Relaxed structures: Fm-3m ScS(100) on P-4m2 AlGaAs2(001) [zincblende (100)]

5 cells of ScS(100) on 4 of AlGaAs2(001), with [031] along [010]; the film is strained by −2.9% and −2.9% in the plane and +0.9% along its normal. The learned potential PET-MAD placed the film on the substrate, for up to three pairs of terminations. DFT then relaxed up to 6 Å on each side of the interface, with the rest of the substrate held and the rest of the film rigid, and the same atoms of each slab alone.

The interface (16 Al, 32 As, 16 Ga, 25 S and 25 Sc atoms), relaxed in r2SCAN+rVV10:
114
Lattice="0 7.9918 0 -7.9918 0 0 0 0 48" pbc="T T F"
Ga 0 0 7.196
As -3.996 1.713 7.248
As -0.003 2.283 7.244
Ga -3.996 3.996 7.196
As 0 5.709 7.248
As -3.999 6.279 7.244
Al -5.995 1.995 8.739
Al -1.999 1.995 8.741
Al -5.995 5.99 8.741
Al -1.999 5.991 8.739
As -5.988 3.992 10.177
As -2.003 3.994 10.177
As -5.999 7.989 10.177
As -1.992 7.988 10.177
Ga -3.996 0 11.59
Ga 0 0 11.59
Ga -3.996 3.996 11.59
Ga 0 3.996 11.59
As -3.996 1.998 13.011
As 0 1.998 13.011
As -3.996 5.994 13.011
As 0 5.994 13.011
Al -5.994 1.998 14.426
Al -1.998 1.998 14.426
Al -5.994 5.994 14.426
Al -1.998 5.994 14.426
As -5.994 0 15.841
As -1.998 0 15.841
As -5.994 3.996 15.841
As -1.998 3.996 15.841
Ga -3.996 0 17.262
Ga 0 0 17.262
Ga -3.996 3.996 17.262
Ga 0 3.996 17.262
As -3.996 1.998 18.683
As 0 1.998 18.683
As -3.996 5.994 18.683
As 0 5.994 18.683
Al -5.994 1.998 20.098
Al -1.998 1.998 20.098
Al -5.994 5.994 20.098
Al -1.998 5.994 20.098
As -5.994 0 21.513
As -1.998 0 21.513
As -5.994 3.996 21.513
As -1.998 3.996 21.513
Ga -3.984 0.027 22.914
Ga -3.989 4.005 22.95
Ga -0.013 3.999 22.917
Ga -0.006 7.975 22.936
As -0.047 2.003 24.328
As -3.931 6.045 24.335
As -3.978 1.988 24.37
As -0.038 5.969 24.359
Al -6.042 1.982 25.709
Al -5.958 5.983 25.659
Al -1.979 2.012 25.848
Al -2.005 6.033 25.881
As -5.686 3.978 27.088
As -6.239 7.926 27.136
As -2.178 3.997 27.299
As -1.81 0.026 27.356
Ga -4.06 0.974 27.744
Ga -7.904 4.744 27.769
Sc -7.786 1.269 29.146
Sc -4.435 3.094 29.423
Sc -6.186 6.209 29.363
S -2.045 2.25 30.247
Sc -1.313 4.671 30.189
S -3.787 5.479 30.197
S -5.398 0.676 30.277
S -6.881 3.691 30.252
S -0.408 7.101 30.336
Sc -2.859 7.874 30.268
Sc -5.296 0.662 32.81
Sc -2.118 2.255 32.831
S -4.516 3.068 32.846
Sc -6.934 3.854 32.813
S -1.324 4.663 32.834
Sc -3.708 5.478 32.809
S -7.716 1.466 32.91
S -6.116 6.255 32.869
Sc -0.547 7.065 32.861
S -2.924 7.861 32.868
S -5.316 0.665 35.494
Sc -7.713 1.465 35.494
S -2.119 2.264 35.494
Sc -4.516 3.063 35.494
S -6.914 3.862 35.494
Sc -1.32 4.661 35.494
S -3.717 5.46 35.494
Sc -6.115 6.26 35.494
S -0.521 7.059 35.494
Sc -2.918 7.858 35.494
S -7.715 1.458 38.044
S -4.518 3.056 38.044
S -1.322 4.655 38.044
S -6.117 6.253 38.044
S -2.92 7.851 38.044
Sc -5.316 0.659 38.161
Sc -2.119 2.257 38.161
Sc -6.914 3.856 38.161
Sc -3.717 5.454 38.161
Sc -0.521 7.052 38.161
Sc -7.713 1.459 40.513
Sc -4.517 3.057 40.513
Sc -1.32 4.655 40.513
Sc -6.115 6.254 40.513
Sc -2.918 7.852 40.513
S -5.317 0.659 40.879
S -2.12 2.258 40.879
S -6.915 3.856 40.879
S -3.718 5.454 40.879
S -0.521 7.053 40.879

The strained slab of Fm-3m ScS(100) alone (25 S and 25 Sc atoms), relaxed in r2SCAN+rVV10:
50
Lattice="0 7.9918 0 -7.9918 0 0 0 0 24" pbc="T T F"
S -5.306 0.675 6.586
S -2.11 2.273 6.586
S -6.905 3.871 6.586
S -3.708 5.47 6.586
S -0.511 7.068 6.586
Sc -7.704 1.474 6.956
Sc -4.507 3.072 6.956
Sc -1.311 4.671 6.956
Sc -6.106 6.269 6.956
Sc -2.909 7.867 6.956
Sc -5.307 0.676 9.29
Sc -2.11 2.274 9.29
Sc -6.905 3.872 9.29
Sc -3.708 5.471 9.29
Sc -0.512 7.069 9.29
S -7.704 1.475 9.434
S -4.507 3.073 9.434
S -1.311 4.672 9.434
S -6.106 6.27 9.434
S -2.909 7.868 9.434
S -5.307 0.679 12.004
Sc -7.704 1.478 12.004
S -2.11 2.277 12.004
Sc -4.507 3.076 12.004
S -6.905 3.876 12.004
Sc -1.311 4.675 12.004
S -3.708 5.474 12.004
Sc -6.106 6.273 12.004
S -0.511 7.072 12.004
Sc -2.909 7.872 12.004
S -7.706 1.472 14.554
S -4.509 3.07 14.554
S -1.312 4.668 14.554
S -6.107 6.267 14.554
S -2.911 7.865 14.554
Sc -5.307 0.672 14.672
Sc -2.11 2.271 14.672
Sc -6.905 3.869 14.672
Sc -3.708 5.467 14.672
Sc -0.512 7.066 14.672
Sc -7.704 1.472 17.023
Sc -4.508 3.071 17.023
Sc -1.311 4.669 17.023
Sc -6.106 6.267 17.023
Sc -2.909 7.866 17.023
S -5.308 0.673 17.389
S -2.111 2.271 17.389
S -6.906 3.87 17.389
S -3.709 5.468 17.389
S -0.512 7.066 17.389
